Relaxed structures: amorphous SiO2/HfO2 with an oxide layer of 50% Ce and 50% Yb

Each slab has the added oxide between SiO2 below and HfO2 above. Learned potentials melted, quenched and relaxed it. DFT then relaxed only its middle, for up to 12 steps.

A slab (Ce4Hf24O110Si24Yb4), relaxed in r2SCAN:
166
Lattice="10.5 0 0 0 10.5 0 0 0 29" pbc="T T F"
O 8.274 3.358 5.041
O 6.327 1.685 5.122
O 5.627 4.313 5.356
O 10.084 5.055 5.45
O 4.597 10.316 5.482
O 1.891 0.118 5.581
Si 6.782 3.162 5.613
O 0.167 2.249 5.755
Si 9.652 3.538 5.897
O 1.067 7.062 5.903
O 9.02 7.674 5.922
O 9.786 10.264 5.882
Si 5.993 0.391 6.05
O 7.184 9.766 5.984
O 3.271 8.268 6.122
O 3.303 5.57 6.197
Si 3.222 9.884 6.202
Si 0.534 0.724 6.285
Si 10.114 6.482 6.26
Si 8.67 9.215 6.413
Si 4.653 4.762 6.622
Si 2.508 6.942 6.614
O 6.888 3.154 7.241
O 4.352 3.371 7.458
O 9.363 3.619 7.48
O 5.704 0.952 7.574
O 5.41 5.811 7.588
O 3.261 10.345 7.754
O 0.81 0.624 7.914
O 9.987 6.098 7.852
Si 5.638 2.513 8.047
O 8.748 9.251 8.034
O 2.224 7.022 8.207
Si 9.175 4.836 8.519
O 6.569 7.898 8.532
Si 2.168 0.381 8.804
O 7.698 5.417 8.783
Si 6.348 6.304 8.788
Si 7.745 8.798 9.221
O 5.676 2.868 9.607
Si 1.787 7.822 9.616
O 1.866 9.447 9.604
O 2.78 1.45 9.792
O 9.822 4.36 9.894
O 0.244 7.397 9.919
O 7.199 10.123 9.987
O 2.475 3.988 10.124
O 8.159 2.385 10.329
O 5.671 6.319 10.275
O 0.408 2.119 10.479
O 8.309 7.972 10.568
Si 1.985 2.58 10.655
Si 9.604 3.019 10.753
Si 6.647 2.636 10.878
Yb 3.74 5.435 10.904
O 2.642 7.214 10.889
Si 9.737 7.359 11.177
O 6.044 1.281 11.594
Si 7.019 10.434 11.568
O 9.312 5.915 11.78
O 6.587 3.796 11.95
O 2.297 2.362 12.245
O 9.536 3.261 12.37
Yb 6.341 7.265 12.354
O 10.482 8.121 12.411
O 6.163 9.365 12.437
O 8.229 0.416 12.509
O 5.17 5.565 12.587
O 2.608 4.92 12.753
Si 2.884 3.423 13.343
O 4.558 3.045 13.372
Si 5.725 4.285 13.423
Ce 1.659 7.106 13.406
Hf 8.951 4.938 13.478
O 7.774 6.732 13.78
Yb 9.321 1.581 13.869
Ce 5.666 0.921 14.062
O 4.722 7.527 14.057
O 7.178 3.903 14.204
O 3.88 0.33 14.374
O 10.328 6.108 14.401
O 1.869 8.859 14.705
O 2.254 3.191 14.786
O 5.131 4.896 14.911
O 9.564 3.503 14.959
Si 4.325 6.252 15.046
O 0.37 0.956 15.089
O 2.715 6.273 15.112
O 9.268 9.334 15.14
Hf 9.021 7.358 15.376
O 7.712 1.504 15.485
Yb 3.971 9.014 15.502
O 5.983 9.96 15.603
Hf 7.848 3.579 16.25
O 8.115 5.638 16.249
Hf 0.769 9.774 16.167
Ce 0.919 2.72 16.389
O 4.747 6.856 16.54
Hf 7.851 10.143 16.515
O 7.738 8.088 16.802
O 0.122 7.728 16.877
O 1.665 0.782 17.249
O 2.734 8.904 17.314
O 6.281 4.08 17.44
Hf 6.685 6.512 17.469
O 9.687 10.2 17.485
O 9.23 3.335 17.663
O 2.221 3.681 17.716
O 5.657 8.163 18.279
O 7.377 0.198 18.412
Si 0.345 7.222 18.426
Hf 3.697 7.503 18.386
O 9.78 6.082 18.747
O 1.833 6.54 18.726
O 4.451 0.589 19.029
O 4.263 5.659 19.044
O 7.152 5.757 19.206
Ce 2.41 0.315 19.33
Hf 5.789 4.222 19.403
Hf 9.193 4.35 19.412
Hf 2.438 4.569 19.414
Hf 9.28 10.025 19.433
O 0.197 8.475 19.504
Hf 5.875 9.718 19.466
O 0.396 0.68 19.785
O 0.554 3.728 19.923
O 3.969 3.319 19.953
O 7.51 3.271 19.974
O 3.918 8.672 19.963
O 7.655 8.833 20.035
O 2.278 4.591 21.569
O 5.779 4.595 21.571
O 9.27 4.596 21.571
O 2.278 9.84 21.564
O 5.779 9.844 21.566
O 9.269 9.844 21.566
O 2.281 2.065 21.76
O 5.783 2.067 21.766
O 9.28 2.068 21.764
O 2.28 7.314 21.762
O 5.78 7.316 21.766
O 9.279 7.317 21.764
Hf 0.531 8.428 22.048
Hf 4.032 8.429 22.049
Hf 0.531 3.18 22.052
Hf 4.031 3.18 22.051
Hf 7.53 3.185 22.055
Hf 7.53 8.434 22.052
Hf 2.281 0.592 23.147
Hf 9.28 0.595 23.15
Hf 5.781 0.594 23.151
Hf 2.281 5.843 23.152
Hf 5.781 5.844 23.156
Hf 9.279 5.845 23.155
O 0.529 4.549 23.523
O 4.03 4.549 23.525
O 7.528 4.551 23.533
O 0.528 9.799 23.517
O 4.03 9.798 23.52
O 7.529 9.8 23.527
O 0.532 1.74 23.577
O 4.03 1.739 23.578
O 7.532 1.742 23.578
O 0.531 6.991 23.578
O 4.03 6.991 23.579
O 7.532 6.993 23.58

A slab (Ce4Hf24O110Si24Yb4), relaxed in r2SCAN:
166
Lattice="10.5 0 0 0 10.5 0 0 0 30" pbc="T T F"
O 10.432 10.447 5.478
O 2.629 0.649 5.579
O 0.204 5.222 5.576
O 7.85 9.579 5.601
O 2.8 4.302 5.696
O 0.784 2.546 5.757
O 5.471 4.987 5.808
O 8.093 5.905 5.767
O 9.876 7.841 5.93
O 6.049 7.687 5.961
O 5.212 10.276 5.975
Si 1.084 0.961 6.06
Si 1.238 4.073 6.157
Si 9.383 9.387 6.171
O 4.524 2.376 6.292
Si 6.55 6.152 6.274
Si 9.622 6.257 6.277
Si 4.026 0.804 6.448
Si 4.257 4.004 6.391
Si 6.425 9.243 6.359
O 1.032 0.646 7.648
O 1.184 4.244 7.769
O 9.28 9.691 7.777
O 4.113 4.438 7.949
O 6.723 6.075 7.869
O 9.85 6.064 7.895
O 3.598 0.367 7.981
O 6.734 9.429 7.961
Si 8.024 10.09 8.725
Si 2.177 0.593 8.77
O 7.815 1.216 8.815
Si 0.467 5.274 8.789
Si 5.299 5.492 8.785
O 5.628 2.714 9.095
O 1.487 6.482 9.067
O 4.188 6.631 9.186
Si 7.183 2.409 9.646
O 1.757 9.789 9.612
O 2.176 1.998 9.679
O 8.138 3.665 9.787
O 0.091 4.309 10.026
Si 2.799 6.337 9.983
O 8.484 9.722 10.196
O 5.868 5.126 10.308
Si 5.09 1.895 10.517
O 2.662 4.795 10.559
Si 9.138 4.524 10.726
O 4.465 0.394 10.805
Si 2.468 3.158 10.843
O 8.938 6.09 10.791
O 2.55 7.644 10.938
Si 1.618 8.95 10.967
O 6.624 1.848 11.102
O 4.048 2.871 11.213
O 0.079 8.619 11.409
Si 9.268 9.662 11.593
Si 5.763 5.399 11.931
O 4.606 6.508 12.131
O 2.218 10.017 12.083
O 9.17 3.869 12.231
Si 3.837 10.4 12.247
O 1.818 2.87 12.296
O 9.81 0.434 12.415
O 8.203 8.891 12.516
Yb 8.9 6.899 12.705
O 4.465 9.002 12.73
O 7.095 5.851 12.763
O 5.361 4.14 12.876
O 0.625 5.251 13.272
Si 4.051 7.524 13.254
O 3.858 1.021 13.375
O 2.448 7.232 13.422
Si 10.072 3.999 13.581
Yb 3.648 3.126 13.746
Ce 1.12 0.825 13.954
O 7.292 1.915 14.027
O 10.407 2.588 14.236
Si 1.69 6.066 14.256
Ce 7.927 0.111 14.393
Yb 6.929 4.019 14.352
O 9.073 4.739 14.685
O 4.672 7.364 14.746
O 8.732 7.831 14.692
O 2.81 5.028 14.822
O 6.298 9.288 15.053
O 2.478 9.755 15.174
O 10.167 10.109 15.156
O 2.309 2.181 15.3
O 0.745 6.797 15.324
O 5.048 3.295 15.465
O 6.345 5.682 15.649
Hf 7.059 7.555 15.773
Hf 10.165 8.288 16.034
Ce 4.125 9.337 16.154
Ce 4.347 5.704 16.505
O 7.016 0.733 16.598
O 7.65 3.449 16.602
Hf 9.187 4.574 16.799
O 8.662 6.545 16.87
O 3.11 7.472 16.899
Hf 5.962 2.427 17.044
Hf 2.159 2.254 17.231
O 8.307 8.843 17.184
O 0.351 3.553 17.274
O 5.736 7.727 17.28
O 4.065 1.351 17.56
O 1.22 0.627 17.654
O 0.334 7.875 17.906
O 5.37 4.109 18.098
O 2.647 4.066 18.242
Hf 7.783 0.076 18.368
O 9.104 1.423 18.682
Hf 9.017 7.428 18.737
O 9.549 5.298 18.772
O 6.322 1.529 18.92
Yb 2.279 7.797 18.912
O 4.088 9.284 18.873
O 4.165 6.342 19.147
Hf 0.703 4.279 19.223
Hf 5.555 7.763 19.279
Hf 0.209 0.481 19.359
Hf 4.664 0.717 19.545
O 9.203 9.413 19.465
Hf 4.184 4.294 19.617
O 7.296 6.779 19.732
O 1.155 2.353 19.798
O 1.597 5.953 19.794
O 6.485 9.633 19.774
O 1.534 9.523 19.918
O 3.834 2.402 20.137
O 5.366 4.629 21.331
O 5.403 7.803 21.324
O 0.282 4.277 21.39
O 0.216 0.658 21.505
O 0.222 7.637 21.521
O 2.724 7.763 21.528
O 5.536 0.798 21.585
O 2.802 4.302 21.587
O 2.742 0.645 21.673
Hf 1.901 2.509 21.815
Hf 1.695 5.964 21.833
Hf 6.728 9.458 21.821
O 7.997 4.002 21.877
Hf 1.613 9.46 21.897
Hf 6.938 5.829 22.004
O 7.972 7.854 22.048
O 8.047 0.37 22.473
Hf 4.212 7.736 22.942
Hf 6.849 2.307 22.963
Hf 9.575 4.188 23.061
Hf 4.331 4.437 23.096
Hf 9.634 7.529 23.099
Hf 4.263 0.55 23.195
Hf 9.809 0.85 23.194
O 0.572 2.513 23.34
O 3.488 2.514 23.265
O 0.381 5.94 23.403
O 3.068 6.054 23.431
O 5.56 6.266 23.378
O 5.507 9.273 23.39
O 8.441 5.88 23.522
O 2.957 9.397 23.504
O 10.48 9.425 23.547
O 8.659 2.46 23.903
O 6.02 3.793 23.882
O 5.789 1.24 24.202

A slab (Ce4Hf24O110Si24Yb4), relaxed in r2SCAN:
166
Lattice="10.5 0 0 0 10.5 0 0 0 29" pbc="T T F"
O 8.019 7.15 5.002
O 6.321 9.27 5.108
O 5.318 6.712 5.254
O 4.869 4.063 5.395
O 8.17 0.663 5.458
O 5.598 1.404 5.63
O 0.346 6.641 5.649
Si 6.573 7.713 5.58
O 3.066 2.214 5.808
Si 6.651 0.181 5.894
O 2.818 5.676 5.901
O 0.367 1.914 6.046
Si 4.449 5.534 5.995
Si 9.285 6.987 6.041
Si 4.62 2.615 6.127
O 8.524 3.012 6.227
Si 9.27 1.555 6.323
O 1.88 10.378 6.373
Si 1.857 1.486 6.605
Si 1.638 6.504 6.651
O 9.398 8.479 6.693
O 8.886 5.684 6.923
O 2.342 7.92 6.971
O 6.735 7.722 7.2
Si 8.494 4.187 7.339
O 6.513 10.289 7.492
O 9.37 0.597 7.646
O 4.791 5.529 7.59
Si 1.972 9.331 7.606
O 4.869 2.918 7.729
Si 9.541 9.507 7.949
O 7.057 4.287 8.04
O 1.124 5.967 8.118
O 2.27 1.735 8.193
Si 6.81 8.898 8.31
O 9.59 3.572 8.367
Si 5.484 4.293 8.384
O 0.569 9.319 8.442
O 3.149 9.835 8.598
O 8.329 9.057 8.92
Si 3.053 0.818 9.326
O 5.789 8.588 9.485
Si 1.088 5.517 9.695
O 1.853 4.058 9.93
O 4.524 0.961 10.049
Si 9.461 3.659 9.968
O 5.189 4.526 9.954
O 9.993 5.215 10.16
O 7.976 3.393 10.466
O 2.13 1.273 10.594
O 10.389 2.547 10.658
O 1.574 6.527 10.837
Si 1.473 2.749 10.871
Si 6.073 8.24 11.05
O 7.597 7.894 11.308
Si 5.236 5.23 11.444
O 5.247 6.87 11.39
Si 5.151 0.724 11.533
O 6.42 1.737 11.777
O 5.655 9.665 11.793
Si 7.303 3.118 11.919
O 6.534 4.539 12.182
Ce 9.243 6.91 12.22
O 3.971 4.853 12.341
O 1.853 3.087 12.39
O 10.154 8.824 12.706
O 4.259 0.992 12.868
O 0.019 5.249 12.897
Ce 1.997 5.474 12.867
O 8.487 2.908 12.988
Yb 2.356 1.544 13.762
O 1.66 10.193 13.849
O 1.627 7.522 13.916
Si 0.722 8.93 13.886
O 8.353 6.89 14.04
Si 9.033 2.15 14.327
O 8.248 0.727 14.412
Ce 6.042 0.525 14.507
O 0.146 2.221 14.503
O 6.155 2.698 14.614
O 6.527 9.097 15.315
O 1.682 5.218 15.366
O 0.075 8.708 15.409
O 8.552 3.003 15.696
Yb 8.482 7.929 15.733
O 2.61 2.219 15.819
Hf 1.409 7.087 15.938
O 4.191 10.309 15.94
Si 6.927 2.984 16.036
Yb 0.879 3.425 16.173
O 3.361 7.557 16.165
Hf 5.075 8.412 16.598
O 10.004 6.533 16.734
O 6.43 1.518 16.76
O 6.612 4.266 16.933
O 6.8 7.184 16.924
Ce 3.014 0.84 17.44
O 0.947 2.054 17.917
O 1.444 4.622 18.232
O 1.592 7.208 18.226
O 5.237 9.739 18.213
Hf 6.505 5.727 18.275
O 8.513 9.696 18.307
O 1.371 9.966 18.289
O 8.559 1.761 18.406
O 4.669 4.675 18.439
O 4.726 7.197 18.36
Hf 6.91 0.571 18.484
O 8.457 5.148 18.581
Hf 10.294 5.906 18.602
Hf 10.191 0.663 18.781
Hf 3.139 5.959 18.821
O 3.25 2.222 19.301
O 6.296 2.047 19.637
Hf 1.414 3.209 19.803
Yb 8.406 3.362 19.846
O 6.809 7.358 19.777
O 10.083 7.431 19.834
Hf 1.532 8.636 19.828
Hf 4.857 3.355 19.931
Hf 4.934 8.556 19.907
Hf 8.38 8.522 19.954
O 10.377 2.002 20.229
O 6.541 4.598 20.301
O 10.348 4.602 20.292
O 3.151 7.318 20.268
O 3.246 9.802 20.284
O 6.725 9.889 20.344
O 3.06 4.599 20.39
O 10.234 9.861 20.367
O 1.442 3.461 21.992
O 4.938 3.462 21.995
O 8.447 3.465 21.995
O 1.437 8.712 21.987
O 4.947 8.713 21.988
O 8.442 8.714 21.988
O 1.446 0.74 22.175
O 4.941 0.741 22.181
O 8.443 0.74 22.181
O 1.443 5.987 22.185
O 4.942 5.989 22.183
O 8.441 5.989 22.183
Hf 3.192 4.87 22.478
Hf 6.691 4.873 22.475
Hf 10.192 4.87 22.477
Hf 3.192 10.123 22.466
Hf 6.692 10.123 22.469
Hf 10.194 10.121 22.468
Hf 1.445 2.205 23.573
Hf 4.941 2.206 23.576
Hf 8.445 2.206 23.574
Hf 1.442 7.456 23.572
Hf 4.943 7.457 23.572
Hf 8.442 7.46 23.572
O 6.692 3.499 23.946
O 3.19 8.747 23.934
O 6.694 8.752 23.944
O 10.191 8.75 23.943
O 3.192 1.053 24.001
O 6.692 1.059 23.997
O 10.196 1.056 23.994
O 3.188 3.496 23.951
O 10.197 3.498 23.952
O 3.194 6.306 24.003
O 6.691 6.309 24.001
O 10.19 6.309 24

A slab (Ce4Hf24O110Si24Yb4), relaxed in r2SCAN:
166
Lattice="10.5 0 0 0 10.5 0 0 0 30" pbc="T T F"
O 5.676 0.878 5.454
O 5.989 3.707 5.586
O 4.788 8.552 5.67
O 7.83 5.786 5.861
O 5.156 6.067 6.216
Si 5.959 2.256 6.336
O -0.001 6.681 6.309
O 2.629 6.923 6.348
Si 5.198 10.013 6.273
Si 6.423 5.077 6.362
Si 4.192 7.309 6.576
O 2.158 2.069 6.73
O 1.403 4.589 6.725
Si 8.938 6.659 6.716
O 8.448 8.192 6.709
O 8.978 0.225 6.944
O 3.774 10.405 6.942
O 7.445 2.252 6.959
Si 1.363 6.176 7.048
O 10.113 2.678 7.252
O 6.44 9.789 7.294
O 4.737 2.256 7.436
Si 1.163 3.161 7.412
Si 3.377 1.341 7.526
Si 8.029 9.513 7.502
Si 8.837 1.728 7.556
O 6.666 4.734 7.956
O 8.926 6.031 8.226
O 4.245 7.67 8.173
O 1.363 6.406 8.676
O 6.693 7.176 8.797
Si 7.486 5.762 8.91
O 2.813 1.052 9.023
O 1.645 3.34 8.967
O 8.263 9.516 9.112
O 8.643 1.626 9.164
Si 5.213 7.354 9.414
Si 8.677 0.257 10.027
Si 2.563 2.429 9.984
Si 0.771 6.471 10.136
O 4.941 6.021 10.329
O 7.742 5.089 10.358
O 10.363 5.198 10.45
O 0.044 7.925 10.357
O 4.876 8.686 10.389
O 3.837 3.265 10.514
O 10.212 0.033 10.62
O 2.25 9.422 10.784
Si 0.663 9.254 11.033
O 2.036 6.488 11.125
O 7.612 0.257 11.22
O 1.662 2.031 11.281
Si 9.057 4.783 11.313
Si 3.755 9.234 11.437
O 9.142 3.228 11.735
Hf 4.872 4.532 11.758
O 4.126 0.138 12.189
O 9.074 5.781 12.583
Si 2.704 6.682 12.553
O 3.592 8.053 12.585
O 0.426 9.201 12.646
Ce 0.1 1.866 12.655
O 6.312 5.443 12.828
Si 7.596 10.228 12.754
O 3.513 5.358 12.936
O 7.467 8.649 12.929
O 5.146 2.681 12.961
Si 4.796 1.127 13.325
O 8.808 0.599 13.434
O 6.339 0.498 13.479
Hf 7.629 6.712 13.496
O 1.529 6.933 13.689
Si 0.591 8.301 13.973
O 1.441 1.463 14.296
O 9.629 3.036 14.391
Yb 7.64 2.154 14.473
O 9.727 7.805 14.623
O 4.264 0.902 14.863
O 1.617 9.07 14.987
O 7.593 6.415 15.401
O 7.485 0.495 15.861
Si 9.695 3.579 15.939
Ce 2.595 7.313 16.037
Ce 1.627 0.639 16.111
O 10.078 5.13 16.082
O 8.133 3.195 16.324
O 10.152 10.375 16.271
Hf 9.195 6.889 16.447
Yb 5.461 0.031 16.48
O 3.912 9.035 16.739
O 0.296 2.677 16.777
Si 8.64 10.341 16.845
O 8.087 8.788 17.059
O 0.702 7.5 17.218
O 3.662 6.588 17.455
O 5.513 1.765 17.682
O 8.634 0.821 18.142
O 2.345 1.717 18.167
Yb 7.491 2.761 18.41
O 8.638 6.46 18.357
Ce 4.08 3.076 18.619
O 2.214 9.577 18.617
O 5.82 9.623 18.579
O 2.145 4.344 18.662
O 5.891 4.252 18.684
Hf 4.089 8.332 18.726
Hf 0.658 2.994 18.795
O 9.339 3.82 18.808
Hf 7.516 8.113 19.112
O 5.616 7.117 19.225
Hf 0.742 8.19 19.168
O 9.402 8.929 19.218
O 2.662 7.258 19.724
O 0.565 1.437 20.027
Hf 2.297 0.326 20.203
Yb 9.178 0.297 20.221
O 4.061 1.505 20.23
O 7.261 1.519 20.179
Hf 9.17 5.365 20.167
O 0.328 6.545 20.209
Hf 5.766 0.292 20.309
Hf 5.983 5.448 20.31
Hf 2.134 5.473 20.337
O 4.042 4.544 20.639
O 7.654 6.695 20.592
O 4.035 9.432 20.627
O 0.559 4.115 20.722
O 7.533 4.184 20.749
O 7.357 9.416 20.726
O 0.789 9.468 20.796
O 2.289 0.107 22.383
O 5.789 0.111 22.384
O 9.282 0.112 22.384
O 2.29 5.357 22.382
O 5.788 5.361 22.382
O 9.281 5.361 22.383
O 2.294 2.832 22.575
O 5.794 2.834 22.58
O 9.293 2.836 22.58
O 2.295 8.082 22.576
O 5.795 8.085 22.58
O 9.292 8.086 22.58
Hf 0.544 3.948 22.867
Hf 4.044 3.949 22.867
Hf 7.542 3.951 22.869
Hf 0.544 9.198 22.867
Hf 4.045 9.199 22.868
Hf 7.543 9.202 22.871
Hf 2.294 1.362 23.967
Hf 5.794 1.364 23.97
Hf 9.293 1.365 23.969
Hf 2.294 6.612 23.965
Hf 5.794 6.612 23.969
Hf 9.293 6.615 23.968
O 0.54 0.069 24.337
O 4.044 0.069 24.339
O 7.539 0.072 24.344
O 0.54 5.319 24.335
O 4.043 5.318 24.338
O 7.539 5.321 24.342
O 0.546 2.51 24.393
O 4.042 2.511 24.394
O 7.545 2.514 24.395
O 0.546 7.76 24.393
O 4.043 7.76 24.394
O 7.545 7.763 24.396

A slab (Ce4Hf24O110Si24Yb4), relaxed in r2SCAN:
166
Lattice="10.5 0 0 0 10.5 0 0 0 29" pbc="T T F"
O 8.543 4.627 5.149
O 1.223 1.496 5.18
O 0.797 4.043 5.173
O 10.306 6.548 5.171
O 5.775 4.204 5.41
O 3.434 2.932 5.464
O 0.224 9.252 5.509
Si 10.056 5 5.653
Si 1.808 2.898 5.789
Si 1.114 0.074 5.961
Si 7.151 4.893 5.973
O 6.842 6.506 6.005
O 2.092 7.518 6.001
O 2.669 10.062 6.015
Si 0.482 7.724 6.053
O 4.549 8.046 6.311
Si 4.738 3.371 6.367
Si 3.081 8.616 6.649
Si 5.918 7.465 6.942
O 5.706 2.26 7.137
O 0.391 0.531 7.329
O 10.038 4.964 7.284
O 1.788 3.089 7.426
O 7.397 4.171 7.42
O 6.677 8.809 7.424
O 8.363 1.619 7.515
O 4.088 4.281 7.563
O 0.072 7.45 7.629
Si 7.131 2.637 7.904
Si 9.507 0.617 8.137
O 5.611 6.534 8.234
O 2.691 8.867 8.214
O 8.942 9.605 8.242
Si 2.647 4.184 8.299
O 1.87 5.605 8.288
Si 0.286 5.98 8.309
Si 7.537 9.067 8.769
O 6.778 2.647 9.475
O 1.996 0.571 9.625
O 9.871 1.095 9.634
O 7.55 7.683 9.607
Si 2.891 9.715 9.589
Si 6.372 6.561 9.658
O 2.995 3.729 9.79
O 10.265 5.622 9.826
O 4.449 10.107 9.821
O 6.981 10.24 9.75
O 7.101 5.18 9.984
Si 0.752 1.16 10.49
Si 6.601 3.785 10.608
O 0.812 2.76 10.804
O 5.279 6.839 10.807
Si 5.748 10.235 10.782
O 2.482 8.849 10.891
Si 3.474 3.777 11.324
O 5.132 3.928 11.278
Ce 10.018 4.182 11.518
O 5.633 1.08 11.715
O 7.74 3.465 11.714
O 0.626 0.331 11.873
O 5.928 9.057 11.874
O 3.275 2.304 12.012
O 2.654 4.865 12.175
Si 5.406 7.567 12.259
Si 2.754 9.005 12.489
Si 4.323 1.317 12.739
O 3.855 7.764 12.797
O 3.536 10.389 12.902
O 9.806 2.529 13.235
O 8.22 0.409 13.338
O 6.25 6.783 13.341
O 1.544 8.425 13.347
Yb 7.277 2.341 13.434
O 10.286 5.363 13.441
Hf 10.415 0.709 13.643
Yb 2.234 6.361 13.613
O 5.067 2.022 13.989
O 7.82 4.242 14.484
Si 9.251 5.072 14.668
O 1.455 0.73 14.891
Si 7.996 10.447 14.893
O 4.055 5.806 14.975
Yb 6.292 5.896 15.205
O 6.76 9.461 15.154
O 9.465 9.845 15.196
O 8.665 6.467 15.306
O 7.742 1.461 15.566
O 1.524 6.661 15.634
O 9.853 4.092 15.825
O 5.974 3.812 16.094
O 3.53 8.682 16.069
O 4.489 0.602 16.372
Ce 10.116 7.807 16.443
Hf 2.381 10.398 16.444
Ce 4.289 2.79 16.463
Hf 3.284 6.691 16.546
Hf 5.429 9.317 16.556
Hf 8.068 3.189 16.695
O 5.663 7.261 16.88
O 0.917 9.223 17.044
O 2.377 1.779 17.314
O 2.901 4.68 17.311
Yb 0.812 3.934 17.398
O 9.665 2.462 17.762
O 7.613 4.816 17.802
O 0.176 5.928 17.838
O 6.58 9.736 18.135
O 6.85 2.373 18.327
O 8.921 7.87 18.466
O 3.163 10.001 18.519
O 3.351 6.829 18.607
O 4.156 3.049 18.866
Ce 6.777 7.427 19.152
O 1.435 3.081 19.34
Hf 6.756 0.74 19.403
Hf 3.006 1.423 19.381
Hf 3.258 4.846 19.359
Hf 7.143 4.14 19.589
Hf 10.328 6.798 19.582
Hf 10.177 1.924 19.668
O 1.164 8.222 19.767
Hf 3.086 8.435 19.783
O 5.173 8.293 19.937
O 8.614 0.462 20.038
O 5.225 5.288 19.988
O 1.315 0.62 20.114
O 4.899 0.66 20.104
O 1.521 5.572 20.138
O 8.355 5.837 20.103
O 8.697 3.197 20.169
O 3.245 1.763 21.691
O 6.75 1.763 21.692
O 10.238 1.767 21.697
O 3.254 7.018 21.697
O 6.749 7.016 21.701
O 10.248 7.019 21.706
O 3.249 4.49 21.882
O 6.748 4.489 21.891
O 10.245 4.493 21.895
O 3.244 9.738 21.891
O 6.748 9.735 21.893
O 10.243 9.738 21.898
Hf 1.494 0.355 22.18
Hf 4.997 0.352 22.174
Hf 8.494 0.355 22.181
Hf 1.499 5.609 22.181
Hf 4.999 5.607 22.179
Hf 8.496 5.608 22.187
Hf 3.247 3.02 23.273
Hf 6.745 3.016 23.278
Hf 10.244 3.02 23.281
Hf 3.247 8.269 23.284
Hf 6.746 8.268 23.287
Hf 10.246 8.271 23.291
O 1.494 1.728 23.648
O 4.997 1.724 23.643
O 8.492 1.725 23.654
O 1.499 4.168 23.703
O 4.993 4.166 23.704
O 8.494 4.167 23.711
O 1.505 6.977 23.656
O 4.997 6.974 23.657
O 8.495 6.976 23.663
O 1.496 9.42 23.711
O 4.996 9.418 23.707
O 8.494 9.419 23.715
